Relaxed structures: Cmcm CrB(010) on Fddd TiSi2(111)

8 cells of CrB(010) on 3 of TiSi2(111), with [100] along [01-1]; the film is strained by +2.3% and −2.1% in the plane and +0.0% along its normal. The learned potential PET-MAD placed the film on the substrate, for up to three pairs of terminations. DFT then relaxed up to 6 Å on each side of the interface, with the rest of the substrate held and the rest of the film rigid, and the same atoms of each slab alone.

The interface (48 B, 48 Cr, 48 Si and 24 Ti atoms), relaxed in r2SCAN+rVV10:
168
Lattice="-3.557 4.729 0 -10.7125 -4.729 0 0 0 38.4" pbc="T T F"
Si -11.875 -0.76 6.599
Si -7.118 -0.76 6.599
Si -2.362 -0.76 6.599
Si -10.578 -2.696 7.177
Si -9.378 2.034 7.177
Si -4.622 2.034 7.177
Ti -9.451 -0.42 7.521
Ti -4.694 -0.42 7.521
Ti -3.495 4.31 7.521
Ti -8.276 -3.191 8.322
Ti -7.077 1.538 8.322
Ti -2.32 1.538 8.322
Si -11.788 -0.974 8.933
Si -7.031 -0.974 8.933
Si -2.275 -0.974 8.933
Si -10.624 -3.79 9.663
Si -9.424 0.939 9.663
Si -4.668 0.939 9.663
Si -9.494 -1.561 9.935
Si -4.738 -1.561 9.935
Si -3.538 3.168 9.935
Si -11.896 0.415 10.909
Si -7.139 0.415 10.909
Si -2.382 0.415 10.909
Ti -11.838 -2.147 11.219
Ti -7.081 -2.147 11.219
Ti -5.882 2.582 11.219
Ti -9.471 -0.218 12.126
Ti -4.715 -0.218 12.126
Ti -3.515 4.511 12.126
Si -9.451 -2.74 12.45
Si -8.251 1.989 12.45
Si -3.495 1.989 12.45
Si -11.829 -0.826 13.379
Si -7.072 -0.826 13.379
Si -2.316 -0.826 13.379
Si -10.692 1.402 13.66
Si -5.935 1.402 13.66
Si -1.179 1.402 13.66
Si -9.513 -1.414 14.589
Si -4.756 -1.414 14.589
Si -3.557 3.315 14.589
Ti -9.492 -3.936 14.913
Ti -8.293 0.793 14.913
Ti -3.536 0.793 14.913
Ti -7.132 -2.026 15.833
Ti -5.921 2.726 15.823
Ti -11.883 -2.011 15.859
Si -5.903 0.189 16.127
Si -10.645 0.177 16.173
Si -1.143 0.203 16.159
Si -9.52 -2.627 17.105
Si -8.277 2.104 17.055
Si -3.479 2.102 17.094
Si -13.09 -0.4 17.425
Si -8.343 -0.414 17.355
Si -3.602 -0.368 17.369
Si -10.818 1.512 18.227
Si -5.978 1.504 18.205
Si -1.284 1.549 18.344
Ti -4.748 3.693 18.536
Ti -5.967 -1.072 18.595
Ti -10.634 -1.01 18.687
Ti -8.272 1.01 19.45
Ti -9.649 -3.776 19.614
Ti -3.714 1.133 19.589
Si -3.587 -1.505 19.79
Si -8.345 -1.615 20.349
Si -12.556 -1.509 20.327
Si -1.874 -0.126 20.631
Si -6.103 0.22 20.618
Si -10.457 0.745 20.554
Cr -6.397 -1.965 21.935
Cr -10.427 -1.371 21.941
Cr -5.977 2.217 21.909
Cr -8.631 -3.71 22.039
Cr -4.132 -0.186 21.99
Cr -8.198 0.374 22.001
Cr -3.667 3.948 21.951
Cr -1.961 1.602 22.091
B -10.642 -3.438 22.554
B -8.411 -1.66 22.599
B -12.41 -1.072 22.599
B -10.183 0.679 22.648
B -3.957 1.899 22.568
B -7.952 2.472 22.578
B -2.14 -0.482 22.669
B -6.167 0.112 22.657
B -9.537 -2.542 23.592
B -3.282 -1.38 23.609
B -7.292 -0.787 23.617
B -11.303 -0.201 23.624
B -1.015 0.412 23.633
B -5.051 1.018 23.605
B -9.064 1.593 23.596
B -2.835 2.779 23.619
Cr -7.516 -2.84 24.247
Cr -11.518 -2.248 24.247
Cr -5.282 -1.078 24.237
Cr -9.296 -0.492 24.249
Cr -13.307 0.109 24.242
Cr -7.057 1.304 24.237
Cr -4.825 3.063 24.238
Cr -3.061 0.708 24.255
Cr -9.52 -2.552 25.87
Cr -3.277 -1.37 25.872
Cr -7.291 -0.78 25.871
Cr -11.3 -0.185 25.875
Cr -1.044 0.413 25.878
Cr -5.053 0.998 25.871
Cr -9.067 1.588 25.87
Cr -2.821 2.77 25.875
B -7.516 -2.846 26.488
B -11.528 -2.255 26.488
B -5.282 -1.072 26.488
B -9.294 -0.481 26.488
B -13.306 0.11 26.488
B -3.049 0.701 26.488
B -7.061 1.292 26.488
B -4.827 3.066 26.488
B -8.633 -3.732 27.511
B -6.4 -1.958 27.511
B -10.412 -1.367 27.511
B -4.166 -0.185 27.511
B -8.178 0.406 27.511
B -1.933 1.588 27.511
B -5.945 2.18 27.511
B -3.711 3.953 27.511
Cr -10.638 -3.436 28.124
Cr -8.405 -1.663 28.124
Cr -12.417 -1.072 28.124
Cr -2.159 -0.481 28.124
Cr -6.171 0.111 28.124
Cr -10.183 0.702 28.124
Cr -3.938 1.884 28.124
Cr -7.95 2.475 28.124
Cr -8.633 -3.731 29.736
Cr -6.399 -1.958 29.736
Cr -10.411 -1.366 29.736
Cr -4.166 -0.184 29.736
Cr -8.178 0.407 29.736
Cr -1.932 1.589 29.736
Cr -5.944 2.18 29.736
Cr -3.711 3.954 29.736
B -10.639 -3.437 30.376
B -8.405 -1.664 30.376
B -12.417 -1.073 30.376
B -2.16 -0.482 30.376
B -6.172 0.109 30.376
B -10.184 0.701 30.376
B -3.938 1.883 30.376
B -7.95 2.474 30.376
B -9.521 -2.552 31.466
B -3.276 -1.37 31.466
B -7.288 -0.778 31.466
B -11.3 -0.187 31.466
B -1.042 0.404 31.466
B -5.054 0.995 31.466
B -9.066 1.586 31.466
B -2.821 2.768 31.466
Cr -7.515 -2.848 31.886
Cr -11.527 -2.256 31.886
Cr -5.282 -1.074 31.886
Cr -9.294 -0.483 31.886
Cr -13.306 0.108 31.886
Cr -3.048 0.699 31.886
Cr -7.06 1.29 31.886
Cr -4.827 3.064 31.886

The strained slab of Cmcm CrB(010) alone (48 B and 48 Cr atoms), relaxed in r2SCAN+rVV10:
96
Lattice="-3.557 4.729 0 -10.7125 -4.729 0 0 0 23.04" pbc="T T F"
Cr -8.645 -3.739 6.64
Cr -6.412 -1.966 6.64
Cr -10.424 -1.374 6.64
Cr -4.178 -0.192 6.64
Cr -8.191 0.399 6.64
Cr -1.945 1.581 6.64
Cr -5.957 2.172 6.64
Cr -3.723 3.946 6.64
B -10.652 -3.443 7.031
B -8.418 -1.67 7.031
B -12.43 -1.079 7.032
B -2.173 -0.488 7.031
B -6.185 0.103 7.031
B -10.197 0.695 7.033
B -3.951 1.877 7.032
B -7.963 2.468 7.032
B -9.535 -2.557 8.119
B -3.289 -1.375 8.119
B -7.301 -0.783 8.119
B -11.313 -0.192 8.119
B -1.056 0.399 8.119
B -5.068 0.99 8.119
B -9.08 1.581 8.119
B -2.834 2.763 8.119
Cr -7.529 -2.853 8.782
Cr -11.541 -2.262 8.782
Cr -5.295 -1.079 8.782
Cr -9.307 -0.488 8.782
Cr -13.319 0.103 8.782
Cr -3.062 0.694 8.782
Cr -7.074 1.285 8.782
Cr -4.84 3.059 8.782
Cr -9.535 -2.557 10.39
Cr -3.289 -1.375 10.39
Cr -7.301 -0.783 10.39
Cr -11.313 -0.192 10.39
Cr -1.056 0.399 10.39
Cr -5.068 0.99 10.39
Cr -9.08 1.581 10.39
Cr -2.835 2.763 10.39
B -7.529 -2.853 11.011
B -11.541 -2.262 11.011
B -5.295 -1.079 11.011
B -9.307 -0.488 11.011
B -13.319 0.103 11.011
B -3.062 0.694 11.011
B -7.074 1.285 11.011
B -4.84 3.059 11.011
B -8.646 -3.739 12.033
B -6.413 -1.965 12.033
B -10.425 -1.374 12.033
B -4.179 -0.192 12.033
B -8.191 0.399 12.033
B -1.946 1.582 12.033
B -5.958 2.173 12.033
B -3.724 3.946 12.033
Cr -10.651 -3.443 12.646
Cr -8.418 -1.67 12.646
Cr -12.43 -1.079 12.646
Cr -2.172 -0.488 12.646
Cr -6.184 0.104 12.646
Cr -10.196 0.695 12.646
Cr -3.951 1.877 12.646
Cr -7.963 2.468 12.646
Cr -8.646 -3.738 14.258
Cr -6.412 -1.965 14.258
Cr -10.424 -1.373 14.258
Cr -4.179 -0.191 14.258
Cr -8.191 0.4 14.258
Cr -1.945 1.582 14.258
Cr -5.957 2.173 14.258
Cr -3.724 3.947 14.258
B -10.652 -3.444 14.898
B -8.418 -1.671 14.898
B -12.43 -1.08 14.898
B -2.173 -0.489 14.898
B -6.185 0.103 14.898
B -10.197 0.694 14.898
B -3.951 1.876 14.898
B -7.963 2.467 14.898
B -9.534 -2.559 15.988
B -3.289 -1.377 15.988
B -7.301 -0.785 15.988
B -11.313 -0.194 15.988
B -1.055 0.397 15.988
B -5.067 0.988 15.988
B -9.079 1.579 15.988
B -2.833 2.761 15.988
Cr -7.528 -2.854 16.409
Cr -11.54 -2.263 16.409
Cr -5.295 -1.081 16.409
Cr -9.307 -0.49 16.409
Cr -13.319 0.101 16.409
Cr -3.061 0.692 16.409
Cr -7.073 1.284 16.409
Cr -4.84 3.057 16.409

The interface (48 B, 48 Cr, 48 Si and 24 Ti atoms), relaxed in r2SCAN+rVV10:
168
Lattice="-3.557 4.729 0 -10.7125 -4.729 0 0 0 40.32" pbc="T T F"
Si -11.875 -0.76 7.458
Si -7.118 -0.76 7.458
Si -2.362 -0.76 7.458
Si -10.578 -2.696 8.037
Si -9.378 2.034 8.037
Si -4.622 2.034 8.037
Ti -9.451 -0.42 8.381
Ti -4.694 -0.42 8.381
Ti -3.495 4.31 8.381
Ti -8.276 -3.191 9.181
Ti -7.077 1.538 9.181
Ti -2.32 1.538 9.181
Si -11.788 -0.974 9.793
Si -7.031 -0.974 9.793
Si -2.275 -0.974 9.793
Si -10.624 -3.79 10.523
Si -9.424 0.939 10.523
Si -4.668 0.939 10.523
Si -9.494 -1.561 10.795
Si -4.738 -1.561 10.795
Si -3.538 3.168 10.795
Si -11.896 0.415 11.769
Si -7.139 0.415 11.769
Si -2.382 0.415 11.769
Ti -11.838 -2.147 12.079
Ti -7.081 -2.147 12.079
Ti -5.882 2.582 12.079
Ti -9.471 -0.218 12.986
Ti -4.715 -0.218 12.986
Ti -3.515 4.511 12.986
Si -9.451 -2.74 13.31
Si -8.251 1.989 13.31
Si -3.495 1.989 13.31
Si -11.829 -0.826 14.239
Si -7.072 -0.826 14.239
Si -2.316 -0.826 14.239
Si -10.692 1.402 14.52
Si -5.935 1.402 14.52
Si -1.179 1.402 14.52
Si -9.513 -1.414 15.449
Si -4.756 -1.414 15.449
Si -3.557 3.315 15.449
Ti -9.492 -3.936 15.773
Ti -8.293 0.793 15.773
Ti -3.536 0.793 15.773
Ti -11.874 -2 16.685
Ti -7.128 -2 16.711
Ti -5.955 2.72 16.702
Si -1.145 0.164 16.924
Si -10.643 0.202 17.001
Si -5.883 0.167 16.954
Si -9.43 -2.619 17.915
Si -3.542 2.169 17.942
Si -8.329 2.174 17.994
Si -13.119 -0.37 18.197
Si -3.609 -0.348 18.227
Si -8.352 -0.353 18.284
Si -6.043 1.518 18.921
Si -1.188 1.469 18.913
Si -7.154 -3.138 19.118
Ti -10.728 -1.044 19.375
Ti -5.949 -0.935 19.637
Ti -4.794 3.701 19.682
Ti -3.426 1.019 20.349
Ti -9.583 -3.81 20.364
Ti -8.35 0.949 20.578
Si -8.412 -1.599 20.736
Si -3.659 -1.337 20.945
Si -2.558 3.281 20.913
Si -1.11 1.141 21.174
Si -5.657 1.413 21.161
Si -10.879 0.456 21.27
B -8.655 -3.118 22.4
B -4.342 0.264 22.407
B -3.772 4.461 22.385
B -6.526 -1.458 22.637
B -2.051 2.146 22.604
B -10.468 -0.868 22.746
B -6.13 2.673 22.703
B -8.3 0.91 22.819
Cr -12.501 -0.51 23.035
Cr -2.295 0.003 22.99
Cr -4.101 2.389 22.976
Cr -10.691 -2.922 23.09
Cr -4.568 -1.773 23.121
Cr -8.47 -1.114 23.129
Cr -6.332 0.579 23.162
Cr -10.236 1.24 23.241
Cr -8.729 -3.206 24.737
Cr -4.285 0.332 24.71
Cr -2.045 2.105 24.724
Cr -3.825 4.469 24.698
Cr -6.515 -1.437 24.824
Cr -10.516 -0.842 24.811
Cr -6.053 2.704 24.771
Cr -8.287 0.924 24.865
B -10.752 -2.918 25.349
B -12.529 -0.552 25.337
B -2.269 0.04 25.321
B -4.05 2.403 25.319
B -4.503 -1.734 25.381
B -8.513 -1.141 25.396
B -6.277 0.63 25.394
B -10.291 1.223 25.43
B -9.636 -2.042 26.395
B -3.38 -0.832 26.373
B -7.392 -0.259 26.435
B -11.427 0.329 26.402
B -1.157 0.921 26.355
B -5.149 1.523 26.378
B -9.173 2.119 26.438
B -2.936 3.289 26.353
Cr -9.869 -4.106 26.99
Cr -7.636 -2.328 27.029
Cr -11.653 -1.746 27.006
Cr -5.377 -0.542 27.022
Cr -9.41 0.03 27.042
Cr -3.157 1.225 26.986
Cr -7.152 1.828 27.03
Cr -4.928 3.596 26.994
Cr -9.632 -2.029 28.643
Cr -3.387 -0.847 28.643
Cr -7.399 -0.255 28.643
Cr -11.411 0.336 28.643
Cr -1.153 0.927 28.643
Cr -5.165 1.518 28.643
Cr -9.177 2.109 28.643
Cr -2.932 3.291 28.643
B -9.859 -4.099 29.254
B -7.626 -2.325 29.254
B -11.638 -1.734 29.254
B -5.392 -0.552 29.254
B -9.404 0.039 29.254
B -3.159 1.221 29.254
B -7.171 1.812 29.254
B -4.937 3.586 29.254
B -8.743 -3.212 30.316
B -6.509 -1.439 30.316
B -10.521 -0.848 30.316
B -4.276 0.335 30.316
B -8.288 0.926 30.316
B -2.042 2.108 30.316
B -6.054 2.699 30.316
B -3.821 4.473 30.316
Cr -10.748 -2.917 30.861
Cr -4.503 -1.735 30.861
Cr -8.515 -1.144 30.861
Cr -12.527 -0.553 30.861
Cr -2.269 0.038 30.861
Cr -6.281 0.629 30.861
Cr -10.293 1.221 30.861
Cr -4.048 2.403 30.861
Cr -8.739 -3.209 32.59
Cr -6.506 -1.435 32.59
Cr -10.518 -0.844 32.59
Cr -4.272 0.338 32.59
Cr -8.284 0.929 32.59
Cr -2.039 2.112 32.59
Cr -6.051 2.703 32.59
Cr -3.817 4.476 32.59
B -10.745 -2.914 32.939
B -4.5 -1.732 32.939
B -8.512 -1.141 32.939
B -12.524 -0.55 32.939
B -2.267 0.041 32.939
B -6.278 0.633 32.939
B -10.29 1.224 32.939
B -4.045 2.406 32.939

The strained slab of Cmcm CrB(010) alone (48 B and 48 Cr atoms), relaxed in r2SCAN+rVV10:
96
Lattice="-3.557 4.729 0 -10.7125 -4.729 0 0 0 24" pbc="T T F"
B -8.748 -3.203 6.839
B -6.514 -1.429 6.839
B -10.526 -0.838 6.839
B -4.28 0.344 6.839
B -8.293 0.935 6.839
B -2.047 2.117 6.839
B -6.059 2.708 6.839
B -3.825 4.482 6.839
Cr -10.753 -2.907 7.257
Cr -4.508 -1.725 7.257
Cr -8.52 -1.133 7.257
Cr -12.532 -0.542 7.257
Cr -2.274 0.049 7.257
Cr -6.286 0.64 7.257
Cr -10.298 1.231 7.257
Cr -4.053 2.413 7.257
Cr -8.748 -3.203 8.947
Cr -6.514 -1.43 8.947
Cr -10.526 -0.839 8.947
Cr -4.281 0.344 8.947
Cr -8.293 0.935 8.947
Cr -2.047 2.117 8.947
Cr -6.059 2.708 8.947
Cr -3.826 4.481 8.947
B -10.754 -2.908 9.532
B -4.508 -1.725 9.532
B -8.52 -1.134 9.532
B -12.532 -0.543 9.532
B -2.275 0.048 9.532
B -6.287 0.639 9.532
B -10.299 1.23 9.532
B -4.053 2.413 9.532
B -9.637 -2.021 10.567
B -3.392 -0.839 10.567
B -7.403 -0.247 10.567
B -11.415 0.344 10.567
B -1.158 0.935 10.567
B -5.17 1.526 10.567
B -9.182 2.117 10.567
B -2.936 3.299 10.567
Cr -9.864 -4.09 11.185
Cr -7.631 -2.316 11.185
Cr -11.643 -1.725 11.185
Cr -5.397 -0.543 11.185
Cr -9.409 0.048 11.185
Cr -3.164 1.23 11.185
Cr -7.176 1.822 11.185
Cr -4.942 3.595 11.185
Cr -9.637 -2.021 12.812
Cr -3.392 -0.838 12.812
Cr -7.404 -0.247 12.812
Cr -11.416 0.344 12.812
Cr -1.158 0.935 12.812
Cr -5.17 1.526 12.812
Cr -9.182 2.117 12.812
Cr -2.937 3.3 12.812
B -9.864 -4.09 13.423
B -7.631 -2.317 13.423
B -11.643 -1.726 13.423
B -5.397 -0.544 13.423
B -9.409 0.047 13.423
B -3.164 1.23 13.423
B -7.176 1.821 13.423
B -4.942 3.594 13.423
B -8.748 -3.204 14.485
B -6.514 -1.43 14.485
B -10.526 -0.839 14.485
B -4.281 0.343 14.485
B -8.293 0.934 14.485
B -2.047 2.116 14.485
B -6.059 2.708 14.485
B -3.826 4.481 14.485
Cr -10.753 -2.909 15.03
Cr -4.508 -1.727 15.03
Cr -8.52 -1.136 15.03
Cr -12.532 -0.545 15.03
Cr -2.274 0.047 15.03
Cr -6.286 0.638 15.03
Cr -10.298 1.229 15.03
Cr -4.053 2.411 15.03
Cr -8.744 -3.2 16.759
Cr -6.511 -1.427 16.759
Cr -10.523 -0.836 16.759
Cr -4.277 0.346 16.759
Cr -8.289 0.938 16.759
Cr -2.044 2.12 16.759
Cr -6.056 2.711 16.759
Cr -3.822 4.484 16.759
B -10.75 -2.906 17.108
B -4.505 -1.724 17.108
B -8.517 -1.133 17.108
B -12.529 -0.541 17.108
B -2.272 0.05 17.108
B -6.284 0.641 17.108
B -10.296 1.232 17.108
B -4.05 2.414 17.108
